Relaxed point defects in Sr12Al14O33 (I-4)

Each is one defect in a periodic cell, named by the atoms that it adds and removes. Nearby atoms may have rearranged, and its site needn't be the most stable one. Unless it was free, the lattice is the bulk crystal's, which may come from another functional.

Cd in place of one Al atom (Al13CdO33Sr12, charge -1), relaxed in HSE06:
59
Lattice="6.1724 -6.1724 6.1325 6.1724 6.1724 6.1325 -6.1724 -6.1724 6.1325" pbc="T T T"
O 1.148 0.509 1.215
O -0.844 -2.135 3.306
O 2.573 -0.529 3.427
Sr 3.039 1.709 4.63
Al 3.346 -1.528 4.675
Cd 0.359 -2.974 4.77
O 2.48 -2.862 5.319
O -0.087 -0.773 5.903
O 3.753 -0.362 5.921
Al 6.106 -6.14 6.158
Sr -0.084 -6.075 6.31
O -0.631 -3.779 6.582
O 4.579 -6.609 6.887
O 2.078 -5.352 7.105
O 2.605 1.869 7.074
Sr 4.799 3.204 7.43
Al 3.326 0.288 7.511
Sr 7.452 -3.123 7.634
Sr 1.632 -3.012 7.603
Al -1.635 -3.086 7.787
Al -3.388 -5.994 7.943
Al 3.19 -6.353 7.951
O 7.277 -0.612 7.994
O 4.887 0.722 8.202
O 2.569 -7.973 8.295
O -2.761 -4.359 8.309
O 2.322 -0.729 8.477
O -0.534 -2.434 8.998
Al 6.151 0.015 9.198
O 3.675 -5.658 9.51
Sr 6.192 -6.116 9.826
O 6.98 -3.736 9.979
O -1.344 -8.351 10.128
O 1.816 -3.5 10.169
O 5.455 -1.266 10.214
O 6.974 1.009 10.338
Al 0.015 -9.449 10.471
Al 0.191 -2.859 10.541
Sr 2.986 -1.287 10.743
Al 3.073 -4.588 10.759
Sr 3.483 -7.866 10.903
Al 5.915 -2.803 10.954
Sr 9.351 1.084 10.969
O -0.465 -10.93 11.288
O 4.326 -3.504 11.346
O 1.141 -8.545 11.426
O -0.787 -4.001 11.383
O 0.533 -1.375 11.427
Sr 0.039 -6.285 11.886
O 2.497 -5.666 12.02
O 6.599 -2.437 12.553
O 3.767 -0.776 13.03
O 3.437 -7.965 13.464
Al 2.756 -6.335 13.652
Al 7.697 -3.044 13.796
Sr 4.394 -3.011 13.89
Sr 6.079 -6.218 14.251
O 3.717 -5.286 14.633
O 6.61 -3.764 14.955

Cd in place of one Al atom (Al13CdO33Sr12, atomic moments summing to 0.8 μB), loosely relaxed in HSE06:
59
Lattice="6.1724 -6.1724 6.1325 6.1724 6.1724 6.1325 -6.1724 -6.1724 6.1325" pbc="T T T"
O 2.509 -0.489 3.409
O -0.971 -2.098 3.494
Al 3.263 -1.511 4.644
Sr 3.04 1.746 4.628
Cd 0.294 -3.16 4.694
O 2.318 -2.766 5.333
O 5.364 2.257 5.347
O 3.74 -0.356 5.88
Al 6.144 -6.134 6.133
O 0.062 -0.317 6.121
Sr -0.029 -6.124 6.321
O -0.526 -3.787 6.618
O 4.733 -6.633 7.037
O 2.168 -5.348 7.011
O 2.643 1.859 7.105
O -4.965 -5.637 7.279
Al 3.339 0.26 7.496
Sr 4.797 3.181 7.544
Sr 7.486 -3.115 7.626
Sr 1.65 -3.032 7.635
Al -1.605 -3.101 7.759
Al 3.229 -6.344 7.911
Al -3.349 -5.987 7.927
O 7.362 -0.654 8.008
O 2.565 -7.958 8.237
O 4.941 0.656 8.153
O -2.732 -4.353 8.298
O 2.359 -0.741 8.499
O -0.561 -2.452 9.015
Al 6.188 -0.062 9.175
O 3.626 -5.661 9.494
Sr 6.146 -6.106 9.654
O 6.967 -3.79 9.933
O -1.542 -8.515 10.07
O 1.785 -3.518 10.197
O 5.481 -1.311 10.196
O 6.988 0.947 10.309
Al -0.096 -9.433 10.472
Al 0.176 -2.851 10.556
Sr 3.181 -7.866 10.771
Al 3.057 -4.594 10.754
Sr 3.036 -1.315 10.758
Al 5.924 -2.853 10.925
Sr 9.329 1.221 10.902
O -0.489 -10.995 11.196
O 4.32 -3.514 11.305
O 0.552 -1.289 11.282
O 0.937 -8.483 11.469
Sr 0.019 -6.187 11.994
O 2.508 -5.675 12.02
O 6.616 -2.49 12.517
O 3.814 -0.795 13.044
O 3.515 -7.986 13.309
Al 2.831 -6.374 13.626
Sr 4.413 -3.085 13.818
Al 7.706 -3.062 13.771
O 3.771 -5.346 14.643
Sr 6.138 -6.175 14.802
O 6.646 -3.707 14.992

Cd in place of one Al atom (Al13CdO33Sr12, charge +1), loosely relaxed in HSE06:
59
Lattice="6.1724 -6.1724 6.1325 6.1724 6.1724 6.1325 -6.1724 -6.1724 6.1325" pbc="T T T"
O 2.402 -0.424 3.435
O -1.112 -1.845 3.769
Al 3.165 -1.431 4.672
Sr 3.048 1.875 4.697
Cd 0.177 -2.813 4.986
O 5.33 2.437 5.536
O 2.196 -2.555 5.552
O 3.752 -0.257 5.835
Al 6.136 -6.064 6.17
Sr -0.03 -6.134 6.395
O 2.256 -5.431 6.774
O -0.42 -3.815 6.8
O -2.355 -6.926 6.96
O 4.881 -6.658 7.227
O 2.583 1.824 7.197
O -4.933 -5.535 7.254
Al 3.278 0.217 7.48
Sr 7.516 -3.052 7.648
Al 3.248 -6.353 7.825
Sr 1.767 -3.207 7.815
Al -1.586 -3.077 7.833
Sr 4.931 3.097 7.861
Al -3.35 -5.935 7.971
O 7.459 -0.623 8.114
O 2.573 -7.936 8.224
O 4.877 0.536 8.167
O -2.718 -4.317 8.366
O 2.304 -0.809 8.471
O -0.606 -2.389 9.115
Al 6.174 -0.064 9.144
O 7.22 2.132 9.094
Sr 6.061 -5.968 9.396
O 3.467 -5.502 9.376
O 6.952 -3.756 9.953
O -1.776 -8.637 10.089
O 6.787 1.204 10.207
O 5.587 -1.206 10.331
O 1.732 -3.455 10.355
Al -0.237 -9.36 10.557
Sr 2.925 -7.781 10.72
Al 0.135 -2.746 10.666
Sr 9.211 1.491 10.703
Al 3.034 -4.545 10.772
Sr 3.062 -1.265 10.783
Al 5.945 -2.818 10.971
O 0.577 -1.128 11.233
O -0.6 -10.951 11.252
O 4.335 -3.491 11.279
O 0.705 -8.344 11.573
O 2.56 -5.663 12.036
Sr 0.021 -6.009 12.109
O 6.583 -2.522 12.589
O 3.549 -8.006 13.246
Al 2.913 -6.383 13.632
Sr 4.354 -3.083 13.826
Al 7.695 -3.057 13.841
O 3.954 -5.408 14.593
O 6.646 -3.608 15.126
Sr 6.203 -6.117 15.16
